Relaxed structures from a DFT study of these cases:
- a single Co adatom on monolayer WSe2
- a 2-atom Co cluster on monolayer WSe2
- a 3-atom Co cluster on monolayer WSe2
- a 4-atom Co cluster on monolayer WSe2
- a 5-atom Co cluster on monolayer WSe2
- a 6-atom Co cluster on monolayer WSe2

They can include metastable forms and reference structures, such as a clean host or a free molecule. Learned potentials proposed many of the starting structures, and made any amorphous part.

A slab (CoSe32W16, net moment 1 μB), relaxed in r2SCAN+rVV10:
49
Lattice="13.1976 0 0 6.5988 11.4295 0 0 0 21.8" pbc="T T F"
Se 1.662 0.938 2.032
Se 4.937 0.938 2.032
Se 8.244 0.952 1.986
Se 11.552 0.951 1.985
Se 3.299 3.801 1.994
Se 6.594 3.805 1.987
Se 9.898 3.813 1.987
Se 13.203 3.805 1.987
Se 4.944 6.665 1.987
Se 8.25 6.678 1.985
Se 11.546 6.678 1.985
Se 14.852 6.665 1.986
Se 6.596 9.522 1.99
Se 13.2 9.523 1.99
Se 16.497 9.519 1.983
Se 9.898 9.559 2.052
W 6.6 5.717 3.645
W 13.197 5.716 3.644
W 16.497 11.427 3.645
W 3.3 0.035 3.718
W 4.946 2.866 3.667
W 8.249 2.858 3.651
W 11.549 2.858 3.651
W 14.851 2.867 3.667
W 3.3 5.708 3.657
W 9.898 5.722 3.651
W 8.216 8.572 3.665
W 11.581 8.572 3.665
W 14.85 8.572 3.656
W 18.145 8.571 3.656
W 13.216 11.412 3.666
W 19.778 11.412 3.666
Se 8.27 0.954 5.317
Se 11.526 0.954 5.318
Se 3.3 3.811 5.337
Se 6.608 3.825 5.316
Se 9.898 3.813 5.313
Se 13.188 3.826 5.316
Se 4.949 6.663 5.315
Se 8.239 6.655 5.318
Se 11.557 6.655 5.317
Se 14.847 6.663 5.315
Se 6.583 9.518 5.337
Se 13.213 9.518 5.337
Se 16.497 9.524 5.317
Se 1.524 1.006 5.411
Se 5.075 1.006 5.411
Se 9.898 9.41 5.396
Co 3.302 0.048 6.303

A slab (CoSe32W16, net moment 1 μB), relaxed in PBEsol:
49
Lattice="13.0828 0 0 6.5414 11.33 0 0 0 21.6103" pbc="T T F"
Se 8.171 0.944 1.946
Se 11.453 0.944 1.945
Se 6.537 3.773 1.948
Se 9.812 3.781 1.949
Se 13.088 3.772 1.948
Se 4.901 6.607 1.948
Se 8.179 6.621 1.947
Se 11.445 6.622 1.947
Se 14.724 6.607 1.948
Se 6.537 9.439 1.947
Se 13.086 9.439 1.948
Se 16.354 9.436 1.944
Se 1.651 0.928 1.991
Se 4.89 0.928 1.991
Se 3.271 3.766 1.954
Se 9.812 9.478 2.007
W 4.903 2.841 3.635
W 8.175 2.833 3.619
W 11.449 2.833 3.619
W 14.721 2.841 3.635
W 3.271 5.657 3.626
W 6.542 5.667 3.614
W 9.812 5.674 3.62
W 13.082 5.667 3.614
W 8.146 8.503 3.632
W 11.478 8.503 3.632
W 14.72 8.497 3.624
W 17.986 8.497 3.624
W 13.098 11.31 3.632
W 16.353 11.327 3.612
W 19.608 11.309 3.632
W 3.271 0.025 3.686
Se 8.197 0.945 5.293
Se 11.427 0.945 5.293
Se 3.271 3.774 5.312
Se 6.551 3.792 5.293
Se 9.812 3.78 5.289
Se 13.073 3.792 5.293
Se 4.906 6.605 5.292
Se 8.167 6.601 5.294
Se 11.457 6.6 5.294
Se 14.718 6.605 5.292
Se 6.527 9.436 5.314
Se 13.097 9.436 5.314
Se 16.353 9.442 5.293
Se 1.508 0.998 5.382
Se 5.034 0.999 5.382
Se 9.812 9.321 5.382
Co 3.272 0.033 6.262

A slab (CoSe32W16, net moment 1 μB), relaxed in rev-vdW-DF2:
49
Lattice="13.2181 0 0 6.609 11.4472 0 0 0 21.8338" pbc="T T F"
Se 1.667 0.938 2.023
Se 4.943 0.938 2.022
Se 8.256 0.953 1.974
Se 11.571 0.953 1.974
Se 3.304 3.806 1.984
Se 6.604 3.811 1.976
Se 9.914 3.82 1.978
Se 13.223 3.811 1.976
Se 4.952 6.675 1.976
Se 8.263 6.69 1.976
Se 11.564 6.69 1.976
Se 14.876 6.675 1.976
Se 6.605 9.537 1.977
Se 13.221 9.537 1.977
Se 16.523 9.534 1.972
Se 9.914 9.574 2.038
W 16.523 11.445 3.65
W 3.305 0.027 3.724
W 4.954 2.871 3.673
W 8.26 2.862 3.656
W 11.567 2.862 3.656
W 14.873 2.871 3.673
W 3.304 5.716 3.663
W 6.61 5.725 3.651
W 9.914 5.732 3.657
W 13.217 5.725 3.65
W 8.229 8.59 3.67
W 11.597 8.59 3.671
W 14.873 8.585 3.661
W 18.172 8.584 3.661
W 13.235 11.427 3.671
W 19.81 11.427 3.671
Se 8.283 0.955 5.338
Se 11.544 0.955 5.338
Se 6.619 3.832 5.339
Se 9.914 3.82 5.334
Se 13.208 3.832 5.339
Se 4.956 6.674 5.337
Se 8.251 6.668 5.339
Se 11.576 6.667 5.339
Se 14.87 6.674 5.337
Se 16.522 9.539 5.338
Se 1.524 1.009 5.43
Se 5.085 1.01 5.43
Se 3.305 3.815 5.358
Se 9.913 9.419 5.427
Se 6.593 9.533 5.36
Se 13.234 9.533 5.36
Co 3.305 0.037 6.326

A slab (Co2Se32W16, net moment 2 μB), relaxed in r2SCAN+rVV10:
50
Lattice="13.1976 0 0 6.5988 11.4295 0 0 0 21.8" pbc="T T F"
Se 6.618 3.816 1.927
Se 13.175 3.816 1.926
Se 8.238 6.667 1.943
Se 11.557 6.664 1.94
Se 9.899 9.442 1.878
Se 8.229 0.949 1.975
Se 11.571 0.949 1.979
Se 9.897 3.8 1.953
Se 4.936 6.657 1.96
Se 14.861 6.656 1.959
Se 6.597 9.547 1.971
Se 13.203 9.541 1.965
Se 16.5 9.518 1.953
Se 1.677 0.951 2.149
Se 4.93 0.954 2.134
Se 3.297 3.77 2.114
W 9.898 -0.001 3.615
W 8.249 2.876 3.634
W 11.546 2.877 3.636
W 6.608 5.708 3.617
W 9.898 5.718 3.602
W 13.188 5.709 3.615
W 4.956 8.566 3.624
W 8.237 8.566 3.618
W 11.562 8.563 3.614
W 14.843 8.566 3.621
W 16.497 5.743 3.654
W 9.912 11.175 3.699
W 13.238 11.398 3.683
W 19.756 11.401 3.693
W 5.11 2.965 3.754
W 14.681 2.969 3.757
Co 3.29 1.765 4.639
Se 8.306 0.958 5.299
Se 11.484 0.961 5.302
Se 9.896 3.83 5.285
Se 4.965 6.682 5.295
Se 8.246 6.655 5.269
Se 11.551 6.656 5.267
Se 14.83 6.683 5.293
Se 6.588 9.486 5.314
Se 13.211 9.485 5.309
Se 16.497 9.519 5.278
Se 6.72 3.901 5.376
Se 13.073 3.906 5.378
Se 9.901 9.289 5.4
Se 3.301 3.948 5.452
Se 1.307 1.027 5.624
Se 5.276 1.013 5.601
Co 9.886 11.42 6.233

A slab (Co2Se32W16, net moment 4 μB), relaxed in r2SCAN+rVV10:
50
Lattice="13.1976 0 0 6.5988 11.4295 0 0 0 21.8" pbc="T T F"
Se 1.619 0.935 2.046
Se 4.94 0.949 1.988
Se 8.257 0.949 1.988
Se 11.578 0.935 2.045
Se 3.292 3.804 1.988
Se 6.599 3.81 1.989
Se 9.905 3.804 1.988
Se 13.198 3.809 1.988
Se 4.951 6.676 1.988
Se 8.247 6.677 1.988
Se 11.55 6.669 1.983
Se 14.845 6.669 1.983
Se 9.898 9.525 1.988
Se 13.198 9.522 1.983
Se 16.498 9.525 1.988
Se 6.599 9.559 2.045
W 9.9 5.716 3.645
W 16.495 5.716 3.645
W 13.197 11.427 3.646
W 4.946 2.856 3.652
W 8.252 2.856 3.652
W 11.562 2.876 3.664
W 14.834 2.876 3.664
W 6.599 5.718 3.652
W 13.197 5.715 3.653
W 8.271 8.575 3.664
W 11.548 8.572 3.652
W 14.847 8.572 3.652
W 18.124 8.574 3.664
W 9.907 11.409 3.665
W 16.487 11.409 3.665
W -0.001 -0.001 3.754
Se 4.964 0.951 5.317
Se 8.233 0.951 5.317
Se 3.305 3.824 5.317
Se 6.599 3.81 5.313
Se 9.893 3.824 5.317
Se 13.198 3.826 5.339
Se 4.94 6.655 5.317
Se 8.258 6.655 5.317
Se 11.549 6.668 5.314
Se 14.846 6.668 5.314
Se 9.912 9.517 5.339
Se 13.198 9.523 5.314
Se 16.483 9.516 5.339
Se 1.747 1.008 5.394
Se 11.452 1.007 5.391
Se 6.598 9.415 5.389
Co 0.002 0.003 6.531
Co 19.755 11.367 8.714

A slab (Co2Se32W16, net moment 4 μB), relaxed in r2SCAN+rVV10:
50
Lattice="13.1976 0 0 6.5988 11.4295 0 0 0 21.8" pbc="T T F"
Se 11.556 0.941 1.925
Se 9.887 3.808 1.904
Se 13.207 3.804 1.87
Se 11.545 6.677 1.905
Se 14.86 6.665 1.926
Se 4.955 0.949 1.959
Se 8.255 0.947 1.959
Se 1.652 0.99 2.002
Se 3.268 3.788 2.003
Se 6.592 3.804 1.959
Se 4.942 6.663 1.962
Se 8.236 6.674 1.954
Se 6.599 9.533 1.962
Se 9.899 9.532 1.959
Se 13.205 9.522 1.959
Se 16.5 9.522 1.96
W 11.574 2.89 3.539
W 13.182 5.674 3.541
W 3.326 0.001 3.633
W 9.914 0.006 3.617
W 13.186 0.011 3.63
W 4.962 2.834 3.633
W 8.266 2.862 3.608
W 6.594 5.71 3.623
W 9.913 5.706 3.584
W 16.482 5.719 3.631
W 4.949 8.572 3.625
W 8.25 8.578 3.623
W 11.553 8.555 3.608
W 14.85 8.556 3.617
W 13.203 11.426 3.627
W 14.743 2.917 3.655
Se 1.647 0.931 5.295
Se 4.966 0.942 5.308
Se 8.266 0.958 5.28
Se 11.57 1.024 5.266
Se 3.316 3.822 5.295
Se 6.623 3.807 5.286
Se 9.963 3.819 5.256
Se 11.572 6.607 5.256
Se 14.797 6.612 5.267
Se 4.948 6.67 5.291
Se 8.266 6.657 5.268
Se 6.595 9.524 5.29
Se 9.913 9.505 5.286
Se 13.202 9.507 5.28
Se 16.496 9.525 5.286
Co 12.935 3.956 5.428
Co 14.69 2.947 6.524
Se 13.073 3.888 7.734

A slab (Co2Se32W16, net moment 2 μB), relaxed in PBEsol:
50
Lattice="13.0828 0 0 6.5414 11.33 0 0 0 21.6103" pbc="T T F"
Se 9.812 9.354 1.832
Se 8.15 0.944 1.935
Se 11.475 0.944 1.936
Se 6.553 3.772 1.896
Se 9.812 3.761 1.915
Se 13.071 3.772 1.896
Se 4.898 6.598 1.913
Se 8.166 6.599 1.897
Se 11.457 6.598 1.897
Se 14.726 6.598 1.912
Se 16.354 9.434 1.903
Se 6.543 9.47 1.923
Se 13.081 9.469 1.922
Se 1.67 0.954 2.106
Se 4.872 0.955 2.104
Se 3.27 3.726 2.09
W 8.177 2.849 3.606
W 11.447 2.849 3.606
W 6.55 5.656 3.584
W 9.812 5.664 3.569
W 13.074 5.656 3.584
W 16.353 5.705 3.612
W 4.915 8.495 3.582
W 8.165 8.487 3.575
W 11.46 8.486 3.574
W 14.709 8.495 3.581
W 16.353 11.326 3.573
W 5.065 2.938 3.742
W 14.559 2.938 3.742
W 9.814 11.066 3.658
W 13.115 11.305 3.655
W 19.591 11.306 3.657
Co 3.269 1.768 4.741
Se 8.175 6.597 5.242
Se 11.45 6.597 5.242
Se 16.354 9.435 5.244
Se 8.242 0.946 5.273
Se 11.381 0.947 5.274
Se 9.812 3.796 5.264
Se 4.926 6.632 5.264
Se 14.698 6.632 5.264
Se 6.536 9.402 5.282
Se 13.088 9.402 5.282
Se 6.669 3.871 5.362
Se 12.955 3.872 5.362
Se 3.271 3.956 5.424
Se 9.812 9.197 5.366
Se 1.266 1.012 5.625
Se 5.273 1.011 5.622
Co 9.81 11.324 6.086

A slab (Co2Se32W16, net moment 2 μB), relaxed in rev-vdW-DF2:
50
Lattice="13.2181 0 0 6.609 11.4472 0 0 0 21.8338" pbc="T T F"
Se 9.914 9.444 1.848
Se 6.622 3.814 1.922
Se 9.914 3.802 1.943
Se 13.205 3.813 1.922
Se 4.947 6.666 1.945
Se 8.25 6.667 1.927
Se 11.577 6.667 1.926
Se 14.881 6.666 1.945
Se 16.523 9.532 1.935
Se 8.237 0.953 1.965
Se 11.591 0.953 1.966
Se 6.609 9.566 1.955
Se 13.219 9.565 1.954
Se 1.682 0.959 2.133
Se 4.929 0.959 2.13
Se 3.304 3.767 2.12
W 8.262 2.88 3.642
W 11.565 2.88 3.643
W 6.618 5.714 3.622
W 9.914 5.723 3.606
W 13.209 5.714 3.621
W 4.965 8.582 3.623
W 8.251 8.575 3.611
W 11.576 8.575 3.61
W 14.863 8.582 3.622
W 16.523 11.444 3.612
W 16.522 5.761 3.655
W 9.916 11.169 3.684
W 13.253 11.424 3.695
W 19.792 11.424 3.697
W 5.121 2.966 3.777
W 14.705 2.966 3.778
Co 3.303 1.779 4.732
Se 8.328 0.958 5.319
Se 11.497 0.959 5.32
Se 9.913 3.836 5.309
Se 4.977 6.698 5.313
Se 8.259 6.667 5.286
Se 11.569 6.667 5.286
Se 14.85 6.699 5.312
Se 6.604 9.501 5.328
Se 13.223 9.501 5.327
Se 16.523 9.533 5.293
Se 6.736 3.912 5.407
Se 13.091 3.913 5.407
Se 9.914 9.295 5.414
Se 3.305 3.984 5.473
Se 1.276 1.036 5.676
Se 5.33 1.034 5.673
Co 3.302 0.012 6.122

A slab (Co2Se32W16, net moment 4 μB), relaxed in PBEsol:
50
Lattice="13.0828 0 0 6.5414 11.33 0 0 0 21.6103" pbc="T T F"
Se 3.266 3.771 1.95
Se 9.816 3.772 1.949
Se 13.083 3.777 1.948
Se 4.908 6.617 1.949
Se 8.175 6.616 1.949
Se 11.45 6.611 1.946
Se 14.716 6.611 1.945
Se 9.813 9.443 1.949
Se 13.083 9.438 1.945
Se 16.354 9.443 1.95
Se 1.611 0.929 1.999
Se 4.897 0.942 1.95
Se 8.185 0.942 1.95
Se 11.472 0.929 1.998
Se 6.541 3.776 1.952
Se 6.541 9.471 1.997
W 4.903 2.831 3.623
W 8.18 2.831 3.622
W 11.46 2.849 3.629
W 14.705 2.849 3.631
W 6.541 5.669 3.622
W 9.814 5.666 3.615
W 13.083 5.665 3.622
W 16.352 5.666 3.615
W 8.196 8.501 3.63
W 11.447 8.498 3.623
W 14.718 8.498 3.623
W 17.969 8.501 3.632
W 9.819 11.311 3.633
W 13.083 11.328 3.615
W 16.347 11.311 3.633
W 0 0 3.703
Se 4.92 0.942 5.295
Se 8.163 0.942 5.295
Se 3.275 3.79 5.295
Se 6.542 3.777 5.292
Se 9.808 3.789 5.294
Se 13.082 3.789 5.314
Se 4.897 6.598 5.295
Se 8.185 6.599 5.294
Se 11.448 6.609 5.293
Se 14.718 6.609 5.292
Se 9.822 9.434 5.315
Se 13.083 9.442 5.293
Se 16.343 9.434 5.315
Se 1.716 0.993 5.364
Se 11.367 0.994 5.364
Se 6.542 9.344 5.365
Co 6.54 11.329 6.493
Co 6.528 11.293 8.535

A slab (Co2Se32W16, net moment 4 μB), relaxed in rev-vdW-DF2:
50
Lattice="13.2181 0 0 6.609 11.4472 0 0 0 21.8338" pbc="T T F"
Se 1.631 0.94 2.027
Se 11.588 0.94 2.026
Se 4.949 0.952 1.98
Se 8.269 0.952 1.98
Se 3.301 3.811 1.98
Se 6.609 3.815 1.983
Se 9.917 3.813 1.979
Se 13.219 3.817 1.977
Se 4.958 6.683 1.979
Se 8.26 6.682 1.979
Se 11.567 6.678 1.976
Se 14.869 6.679 1.976
Se 9.916 9.541 1.978
Se 13.218 9.537 1.976
Se 16.521 9.54 1.978
Se 6.608 9.566 2.025
W 0 0 3.737
W 4.954 2.86 3.662
W 8.265 2.86 3.661
W 11.579 2.879 3.666
W 14.857 2.879 3.668
W 6.609 5.727 3.661
W 9.915 5.725 3.656
W 13.218 5.724 3.66
W 16.521 5.725 3.655
W 8.282 8.588 3.665
W 11.566 8.585 3.661
W 14.87 8.585 3.661
W 18.154 8.588 3.668
W 9.921 11.427 3.67
W 13.218 11.445 3.654
W 16.515 11.427 3.67
Se 4.97 0.951 5.342
Se 8.248 0.952 5.342
Se 3.308 3.828 5.342
Se 6.61 3.816 5.339
Se 9.911 3.827 5.342
Se 4.949 6.668 5.342
Se 8.269 6.67 5.341
Se 11.567 6.678 5.34
Se 14.87 6.678 5.339
Se 13.218 9.539 5.339
Se 1.731 1.001 5.406
Se 11.488 1.002 5.405
Se 13.217 3.828 5.359
Se 6.61 9.445 5.406
Se 9.923 9.531 5.36
Se 16.512 9.532 5.36
Co 6.608 11.445 6.573
Co 6.599 11.416 8.637

A slab (Co3Se32W16, net moment 5 μB), relaxed in r2SCAN+rVV10:
51
Lattice="13.1976 0 0 6.5988 11.4295 0 0 0 21.8" pbc="T T F"
Se 4.969 0.943 2.029
Se 8.232 0.945 2.028
Se 1.658 0.952 1.993
Se 11.541 0.951 1.993
Se 3.306 3.805 1.995
Se 6.597 3.809 1.991
Se 9.894 3.806 1.991
Se 13.199 3.81 1.994
Se 4.949 6.667 1.991
Se 8.245 6.668 1.988
Se 11.55 6.669 1.982
Se 14.847 6.669 1.985
Se 6.598 9.522 1.987
Se 9.893 9.529 1.986
Se 16.502 9.528 1.99
Se 13.2 9.561 2.051
W 9.898 5.716 3.648
W 6.598 11.426 3.649
W 6.599 0.033 3.722
W 1.652 2.857 3.658
W 4.963 2.869 3.666
W 8.235 2.873 3.66
W 11.544 2.857 3.655
W 6.597 5.714 3.657
W 13.197 5.719 3.654
W 16.495 5.716 3.652
W 4.949 8.572 3.657
W 8.246 8.573 3.655
W 11.511 8.563 3.652
W 14.881 8.56 3.66
W 9.893 11.408 3.664
W 16.5 11.409 3.665
Se 1.639 0.949 5.316
Se 11.561 0.95 5.316
Se 3.297 3.821 5.319
Se 6.6 3.82 5.338
Se 9.901 3.822 5.315
Se 13.197 3.811 5.316
Se 4.95 6.667 5.318
Se 8.248 6.668 5.315
Se 11.539 6.659 5.317
Se 14.855 6.655 5.324
Se 6.599 9.524 5.317
Se 9.888 9.516 5.336
Se 16.507 9.518 5.338
Se 4.859 1.001 5.405
Se 8.34 1.006 5.396
Se 13.2 9.411 5.366
Co 13.192 11.406 6.384
Co 13.338 9.609 7.792
Co 6.573 0.201 8.621

A slab (Co3Se32W16, net moment 5 μB), relaxed in r2SCAN+rVV10:
51
Lattice="13.1976 0 0 6.5988 11.4295 0 0 0 21.8" pbc="T T F"
Se 1.647 0.957 1.998
Se 4.95 0.958 1.986
Se 8.248 0.956 1.998
Se 11.547 0.953 2.006
Se 3.301 3.809 2.001
Se 6.598 3.809 2
Se 9.896 3.804 1.998
Se 13.199 3.807 1.999
Se 4.949 6.666 2
Se 8.245 6.665 1.994
Se 11.549 6.662 2.008
Se 14.851 6.661 1.987
Se 6.594 9.525 1.993
Se 9.896 9.529 2.009
Se 13.198 9.528 2.015
Se 16.501 9.526 1.994
W 3.308 0.021 3.66
W 6.591 0.023 3.662
W 1.65 2.858 3.666
W 4.95 2.853 3.664
W 8.248 2.857 3.666
W 11.547 2.861 3.668
W 6.599 5.714 3.664
W 9.885 5.705 3.66
W 13.216 5.71 3.663
W 16.494 5.716 3.663
W 8.232 8.567 3.655
W 11.544 8.569 3.671
W 14.864 8.556 3.654
W 18.146 8.574 3.663
W 6.601 11.425 3.665
W 16.492 11.427 3.666
Se 1.651 0.955 5.331
Se 4.948 0.952 5.346
Se 8.247 0.954 5.333
Se 11.548 0.951 5.327
Se 3.303 3.811 5.329
Se 6.596 3.81 5.331
Se 9.895 3.807 5.334
Se 13.201 3.809 5.335
Se 11.549 6.645 5.32
Se 4.948 6.667 5.327
Se 8.245 6.668 5.333
Se 14.85 6.668 5.342
Se 6.596 9.523 5.332
Se 9.889 9.545 5.329
Se 13.216 9.526 5.329
Se 16.498 9.521 5.329
Co 12.839 8.855 7.516
Co 10.664 9.476 7.514
Co 11.387 7.21 7.589

A slab (Co3Se32W16, net moment 5 μB), relaxed in r2SCAN+rVV10:
51
Lattice="13.1976 0 0 6.5988 11.4295 0 0 0 21.8" pbc="T T F"
Se 1.663 0.947 2
Se 4.974 0.94 2.044
Se 8.216 0.939 2.028
Se 11.551 0.953 1.978
Se 3.311 3.8 2.002
Se 6.587 3.817 1.986
Se 9.895 3.807 1.974
Se 13.204 3.805 1.987
Se 4.953 6.675 1.995
Se 8.24 6.674 1.987
Se 11.549 6.671 1.973
Se 14.849 6.666 1.978
Se 6.595 9.518 1.995
Se 9.887 9.53 1.986
Se 16.504 9.519 1.999
Se 13.194 9.559 2.028
W 8.23 2.887 3.644
W 11.545 2.855 3.646
W 9.898 5.715 3.637
W 13.198 5.718 3.645
W 11.517 8.571 3.644
W 14.857 8.561 3.648
W 16.509 11.424 3.643
W 6.595 0.001 3.739
W 1.653 2.855 3.661
W 4.972 2.869 3.678
W 3.301 5.719 3.653
W 6.596 5.715 3.662
W 4.956 8.568 3.674
W 8.248 8.575 3.662
W 6.596 11.426 3.653
W 9.901 11.405 3.673
Se 1.64 0.947 5.323
Se 11.556 0.955 5.314
Se 3.296 3.821 5.323
Se 6.61 3.822 5.344
Se 9.9 3.824 5.306
Se 13.192 3.813 5.312
Se 4.95 6.661 5.33
Se 8.254 6.665 5.316
Se 11.538 6.657 5.306
Se 14.849 6.656 5.316
Se 6.605 9.527 5.33
Se 9.896 9.511 5.343
Se 16.474 9.539 5.335
Se 4.872 1.001 5.426
Se 8.349 1.019 5.382
Se 13.193 9.394 5.394
Co 13.213 11.392 6.422
Co 15.167 10.329 7.277
Co 13.507 11.256 8.604

A slab (Co3Se32W16, net moment 3 μB), relaxed in r2SCAN+rVV10:
51
Lattice="13.1976 0 0 6.5988 11.4295 0 0 0 21.8" pbc="T T F"
Se 4.981 1.005 1.927
Se 8.249 0.974 1.924
Se 11.516 1.005 1.927
Se 3.361 3.812 1.926
Se 13.136 3.811 1.927
Se 4.968 6.657 1.924
Se 11.53 6.657 1.924
Se 14.848 6.656 1.896
Se 6.628 9.47 1.926
Se 9.868 9.47 1.927
Se 13.188 9.53 1.896
Se 16.508 9.531 1.896
Se 6.595 3.808 1.985
Se 9.901 3.808 1.984
Se 8.248 6.67 1.985
Se 1.65 0.952 2.222
W 14.848 8.573 3.547
W 8.248 2.86 3.635
W 14.849 3.133 3.642
W 6.601 5.713 3.635
W 9.897 5.714 3.635
W 13.191 5.73 3.576
W 16.504 5.73 3.576
W 11.558 8.559 3.576
W 18.137 8.559 3.576
W 10.137 11.292 3.643
W 19.558 11.291 3.643
W 13.215 11.428 3.576
W 16.481 11.428 3.576
W 4.98 2.875 3.706
W 11.516 2.876 3.705
W 8.248 8.536 3.706
Co 2.858 1.65 5.03
Co 13.637 1.651 5.026
Co 8.249 10.985 5.029
Se 14.848 6.699 5.227
Se 13.226 9.509 5.227
Se 16.47 9.509 5.228
Se 8.249 0.925 5.261
Se 6.634 3.83 5.327
Se 9.862 3.83 5.328
Se 8.248 6.626 5.327
Se 4.926 6.681 5.261
Se 11.572 6.681 5.261
Se 5.097 0.938 5.401
Se 11.4 0.939 5.401
Se 3.361 3.945 5.401
Se 13.136 3.945 5.401
Se 6.513 9.403 5.401
Se 9.984 9.403 5.401
Se 1.646 0.952 6.897

A slab (Co3Se32W16, net moment 5 μB), relaxed in PBEsol:
51
Lattice="13.0828 0 0 6.5414 11.33 0 0 0 21.6103" pbc="T T F"
Se 14.723 6.607 1.949
Se 1.633 0.947 1.952
Se 4.908 0.948 1.95
Se 8.176 0.944 1.957
Se 11.446 0.944 1.963
Se 3.271 3.777 1.955
Se 6.543 3.776 1.956
Se 9.81 3.775 1.955
Se 13.083 3.775 1.953
Se 4.908 6.61 1.956
Se 8.173 6.607 1.952
Se 11.447 6.613 1.98
Se 6.54 9.441 1.955
Se 9.814 9.44 1.979
Se 13.08 9.44 1.98
Se 16.355 9.442 1.956
W 3.27 0.021 3.626
W 6.538 0.016 3.632
W 4.907 2.833 3.628
W 8.178 2.831 3.631
W 11.447 2.837 3.631
W 14.716 2.832 3.628
W 3.272 5.665 3.628
W 6.541 5.664 3.63
W 9.796 5.656 3.63
W 13.102 5.656 3.628
W 4.906 8.499 3.63
W 8.162 8.487 3.63
W 14.733 8.485 3.63
W 6.546 11.328 3.631
W 16.349 11.327 3.633
W 11.447 8.499 3.653
Se 1.634 0.95 5.305
Se 8.178 0.948 5.308
Se 11.448 0.944 5.3
Se 4.904 0.953 5.313
Se 3.273 3.778 5.3
Se 6.539 3.777 5.303
Se 9.809 3.773 5.307
Se 13.086 3.774 5.305
Se 4.906 6.607 5.302
Se 8.17 6.604 5.313
Se 11.451 6.577 5.312
Se 14.726 6.604 5.313
Se 6.537 9.442 5.307
Se 16.357 9.44 5.307
Se 9.786 9.466 5.314
Se 13.109 9.452 5.318
Co 11.365 7.195 7.488
Co 12.49 8.994 7.468
Co 10.386 9.26 7.488

A slab (Co3Se32W16, net moment 5 μB), relaxed in rev-vdW-DF2:
51
Lattice="13.2181 0 0 6.609 11.4472 0 0 0 21.8338" pbc="T T F"
Se 1.647 0.958 1.981
Se 4.961 0.959 1.979
Se 8.261 0.954 1.987
Se 11.565 0.954 1.994
Se 3.304 3.816 1.984
Se 6.611 3.815 1.985
Se 9.912 3.812 1.985
Se 13.218 3.812 1.982
Se 4.958 6.679 1.985
Se 8.257 6.677 1.981
Se 11.565 6.684 2.009
Se 14.877 6.676 1.976
Se 6.609 9.539 1.985
Se 9.916 9.535 2.009
Se 13.213 9.537 2.01
Se 16.525 9.54 1.985
W 3.304 0.023 3.661
W 6.606 0.017 3.67
W 4.958 2.863 3.665
W 8.262 2.86 3.67
W 11.566 2.867 3.67
W 14.868 2.861 3.666
W 3.306 5.724 3.665
W 6.608 5.722 3.666
W 9.896 5.715 3.666
W 13.238 5.715 3.662
W 4.957 8.587 3.668
W 8.245 8.574 3.669
W 11.566 8.587 3.695
W 14.886 8.572 3.666
W 6.614 11.445 3.67
W 16.518 11.444 3.672
Se 11.566 0.954 5.347
Se 3.307 3.817 5.346
Se 6.607 3.816 5.349
Se 4.957 6.675 5.348
Se 1.653 0.959 5.351
Se 4.954 0.963 5.357
Se 8.262 0.957 5.355
Se 9.91 3.813 5.354
Se 13.222 3.815 5.352
Se 11.568 6.642 5.357
Se 8.253 6.67 5.358
Se 14.878 6.671 5.357
Se 6.604 9.54 5.354
Se 13.247 9.548 5.365
Se 16.526 9.536 5.353
Se 9.887 9.568 5.359
Co 11.448 7.304 7.566
Co 12.632 9.087 7.559
Co 10.5 9.4 7.574

A slab (Co3Se32W16, net moment 5 μB), relaxed in PBEsol:
51
Lattice="13.0828 0 0 6.5414 11.33 0 0 0 21.6103" pbc="T T F"
Se 11.444 0.943 1.942
Se 6.534 3.779 1.947
Se 9.812 3.772 1.936
Se 13.088 3.771 1.948
Se 8.169 6.614 1.946
Se 11.449 6.613 1.935
Se 14.718 6.614 1.941
Se 9.806 9.446 1.947
Se 1.646 0.94 1.959
Se 4.929 0.931 1.998
Se 8.144 0.927 1.991
Se 3.279 3.769 1.959
Se 4.909 6.614 1.951
Se 6.54 9.436 1.951
Se 16.36 9.437 1.964
Se 13.082 9.478 1.992
W 1.638 2.831 3.628
W 4.925 2.845 3.64
W 11.444 2.831 3.617
W 8.167 2.856 3.617
W 6.54 5.663 3.627
W 9.812 5.665 3.605
W 13.082 5.668 3.613
W 16.354 5.67 3.619
W 4.919 8.491 3.637
W 8.177 8.5 3.628
W 11.422 8.495 3.617
W 14.727 8.492 3.622
W 9.811 11.307 3.64
W 16.362 11.325 3.621
W 19.62 11.327 3.619
W 6.533 0.005 3.703
Se 1.622 0.939 5.297
Se 11.456 0.947 5.294
Se 3.268 3.791 5.297
Se 6.552 3.784 5.316
Se 9.816 3.792 5.286
Se 13.079 3.781 5.288
Se 4.909 6.6 5.302
Se 8.182 6.605 5.29
Se 11.438 6.597 5.284
Se 14.718 6.598 5.293
Se 6.55 9.444 5.303
Se 9.811 9.429 5.316
Se 16.346 9.445 5.309
Se 4.825 0.991 5.382
Se 8.272 1.013 5.379
Se 13.07 9.326 5.378
Co 13.098 11.324 6.391
Co 15.043 10.254 7.261
Co 13.574 11.042 8.477
